Relaxed crystal structures

Ba4CaTeO8 (Cmmm), relaxed in r2SCAN+rVV10:
{"group": "Cmmm", "cell": {"a": 13.52, "b": 5.859, "c": 5.928}, "sites": [["Te", "2a", 0, 0, 0], ["Ca", "2c", 0.5, 0, 0.5], ["Ba", "4g", 0.3528, 0, 0], ["Ba", "4h", 0.1474, 0, 0.5], ["O", "8n", 0, 0.2333, 0.2246], ["O", "4g", 0.1465, 0, 0], ["O", "4h", 0.33, 0, 0.5]]}

Ba4MgTeO8 (Cmmm), relaxed in r2SCAN+rVV10:
{"group": "Cmmm", "cell": {"a": 13.344, "b": 5.738, "c": 5.75}, "sites": [["Te", "2a", 0, 0, 0], ["Mg", "2c", 0.5, 0, 0.5], ["Ba", "4g", 0.3545, 0, 0], ["Ba", "4h", 0.1487, 0, 0.5], ["O", "8n", 0, 0.2386, 0.2339], ["O", "4g", 0.1476, 0, 0], ["O", "4h", 0.3423, 0, 0.5]]}

LiBa3LaTeO8 (Cmcm), relaxed in r2SCAN+rVV10:
{"group": "Cmcm", "cell": {"a": 5.63, "b": 13.609, "c": 11.208}, "sites": [["Te", "4a", 0, 0, 0], ["Li", "4c", 0, 0.5202, 0.25], ["La", "4c", 0, 0.1355, 0.25], ["Ba", "4c", 0, 0.8481, 0.25], ["Ba", "8f", 0, 0.3552, 0.0033], ["O", "16h", 0.2386, -0.0017, 0.1207], ["O", "8f", 0, 0.1459, 0.0097], ["O", "4c", 0, 0.2962, 0.25], ["O", "4c", 0, 0.6632, 0.25]]}

Ba6Al2TeO12 (Fmmm), relaxed in r2SCAN+rVV10:
{"group": "Fmmm", "cell": {"a": 5.699, "b": 17.14, "c": 13.015}, "sites": [["Te", "4a", 0, 0, 0], ["Al", "8h", 0, 0.3215, 0], ["Ba", "8i", 0, 0, 0.3554], ["Ba", "16m", 0, 0.3295, 0.3533], ["O", "16o", 0.239, 0.0793, 0], ["O", "8e", 0.25, 0.25, 0], ["O", "8i", 0, 0, 0.1503], ["O", "16m", 0, 0.3353, 0.1432]]}

Ba6Ga2TeO12 (Fmmm), relaxed in r2SCAN+rVV10:
{"group": "Fmmm", "cell": {"a": 5.805, "b": 17.425, "c": 12.943}, "sites": [["Te", "4a", 0, 0, 0], ["Ga", "8h", 0, 0.3246, 0], ["Ba", "8i", 0, 0, 0.3556], ["Ba", "16m", 0, 0.3297, 0.355], ["O", "16o", 0.2346, 0.0778, 0], ["O", "8e", 0.25, 0.25, 0], ["O", "8i", 0, 0, 0.1513], ["O", "16m", 0, 0.3371, 0.148]]}

Ba6Ga2TeO12 (C2/m), relaxed in r2SCAN+rVV10:
{"group": "C2/m", "cell": {"a": 17.394, "b": 5.793, "c": 7.092, "beta": 114}, "sites": [["Te", "2a", 0, 0, 0], ["Ga", "4i", 0.3259, 0, -0.0008], ["Ba", "4i", 0.5483, 0, 0.2944], ["Ba", "4i", 0.2197, 0, 0.2911], ["Ba", "4i", 0.8762, 0, 0.2838], ["O", "8j", 0.0782, 0.2349, 0.0001], ["O", "4e", 0.25, 0.25, 0], ["O", "4i", 0.0501, 0, 0.3022], ["O", "4i", 0.3862, 0, 0.2955], ["O", "4i", 0.712, 0, 0.2966]]}

Ba12Ga3AlTe2O24 (Amm2), relaxed in r2SCAN+rVV10:
{"group": "Amm2", "cell": {"a": 5.778, "b": 12.96, "c": 17.357}, "sites": [["Te", "2a", 0, 0, 0.0003], ["Te", "2b", 0.5, 0, 0.4986], ["Al", "2a", 0, 0, 0.3231], ["Ga", "2a", 0, 0, 0.6749], ["Ga", "2b", 0.5, 0, 0.1783], ["Ga", "2b", 0.5, 0, 0.8252], ["Ba", "4d", 0, 0.1445, 0.4988], ["Ba", "4e", 0.5, 0.1443, 0.0006], ["Ba", "4d", 0, 0.1453, 0.1709], ["Ba", "4d", 0, 0.1459, 0.8295], ["Ba", "4e", 0.5, 0.1459, 0.33], ["Ba", "4e", 0.5, 0.1447, 0.6701], ["O", "4c", 0.2352, 0, 0.0784], ["O", "4c", 0.2356, 0, 0.9221], ["O", "4c", 0.2631, 0, 0.4205], ["O", "4c", 0.2648, 0, 0.5769], ["O", "4c", 0.2444, 0, 0.2525], ["O", "4c", 0.2502, 0, 0.7498], ["O", "4d", 0, 0.1511, 0], ["O", "4e", 0.5, 0.151, 0.4989], ["O", "4d", 0, 0.1439, 0.3367], ["O", "4d", 0, 0.148, 0.6627], ["O", "4e", 0.5, 0.1473, 0.1647], ["O", "4e", 0.5, 0.148, 0.8373]]}

Ba4Al6O12Te (I-43m), relaxed in r2SCAN+rVV10:
{"group": "I-43m", "cell": {"a": 9.583}, "sites": [["Te", "2a", 0, 0, 0], ["Ba", "8c", 0.2115, 0.2115, 0.2115], ["Al", "12d", 0.25, 0.5, 0], ["O", "24g", 0.1548, 0.1548, 0.4848]]}

Ba12Ga3AlTe2O24 (Pm), relaxed in r2SCAN+rVV10:
{"group": "Pm", "cell": {"a": 17.321, "b": 5.764, "c": 7.095, "beta": 113.86}, "sites": [["Te", "1a", 0.0005, 0, -0.0002], ["Te", "1b", 0.4982, 0.5, 0.0003], ["Al", "1a", 0.3249, 0, -0.0007], ["Ga", "1a", 0.6732, 0, 0.0011], ["Ga", "1b", 0.8262, 0.5, -0.0007], ["Ga", "1b", 0.1768, 0.5, 0.0003], ["Ba", "1a", 0.5471, 0, 0.295], ["Ba", "1a", 0.45, 0, 0.7034], ["Ba", "1a", 0.2207, 0, 0.293], ["Ba", "1a", 0.78, 0, 0.7088], ["Ba", "1a", 0.876, 0, 0.284], ["Ba", "1a", 0.1247, 0, 0.7157], ["Ba", "1b", 0.049, 0.5, 0.2939], ["Ba", "1b", 0.9521, 0.5, 0.7052], ["Ba", "1b", 0.7191, 0.5, 0.2912], ["Ba", "1b", 0.2805, 0.5, 0.7075], ["Ba", "1b", 0.3765, 0.5, 0.2854], ["Ba", "1b", 0.6234, 0.5, 0.717], ["O", "1a", 0.0503, 0, 0.3016], ["O", "1a", 0.9501, 0, 0.698], ["O", "1a", 0.3844, 0, 0.2879], ["O", "1a", 0.6133, 0, 0.7049], ["O", "1a", 0.7114, 0, 0.2968], ["O", "1a", 0.289, 0, 0.7111], ["O", "1b", 0.5482, 0.5, 0.3018], ["O", "1b", 0.4485, 0.5, 0.699], ["O", "1b", 0.8863, 0.5, 0.296], ["O", "1b", 0.1161, 0.5, 0.7054], ["O", "1b", 0.2136, 0.5, 0.2944], ["O", "1b", 0.7878, 0.5, 0.7031], ["O", "2c", 0.079, 0.2357, 0], ["O", "2c", 0.9219, 0.236, -0.0001], ["O", "2c", 0.5769, 0.2645, 0.0002], ["O", "2c", 0.4196, 0.2622, -0.0002], ["O", "2c", 0.2527, 0.2443, -0.0001], ["O", "2c", 0.7496, 0.2502, 0.0003]]}

Ba12Ga3AlTe2O24 (Cmmm), relaxed in r2SCAN+rVV10:
{"group": "Cmmm", "cell": {"a": 17.34, "b": 13.007, "c": 5.752}, "sites": [["Al", "2a", 0, 0, 0], ["Ga", "4h", 0.1526, 0, 0.5], ["Te", "4g", 0.3335, 0, 0], ["Ga", "2c", 0.5, 0, 0.5], ["Ba", "4j", 0, 0.1433, 0.5], ["Ba", "8p", 0.1587, 0.1407, 0], ["Ba", "8q", 0.3297, 0.1483, 0.5], ["Ba", "4i", 0, 0.3504, 0], ["O", "8o", 0.0804, 0, 0.2424], ["O", "8o", 0.2561, 0, 0.2357], ["O", "8o", 0.4128, 0, 0.2384], ["O", "4i", 0, 0.1518, 0], ["O", "8q", 0.1694, 0.1469, 0.5], ["O", "8p", 0.3353, 0.1502, 0], ["O", "4j", 0, 0.3565, 0.5]]}
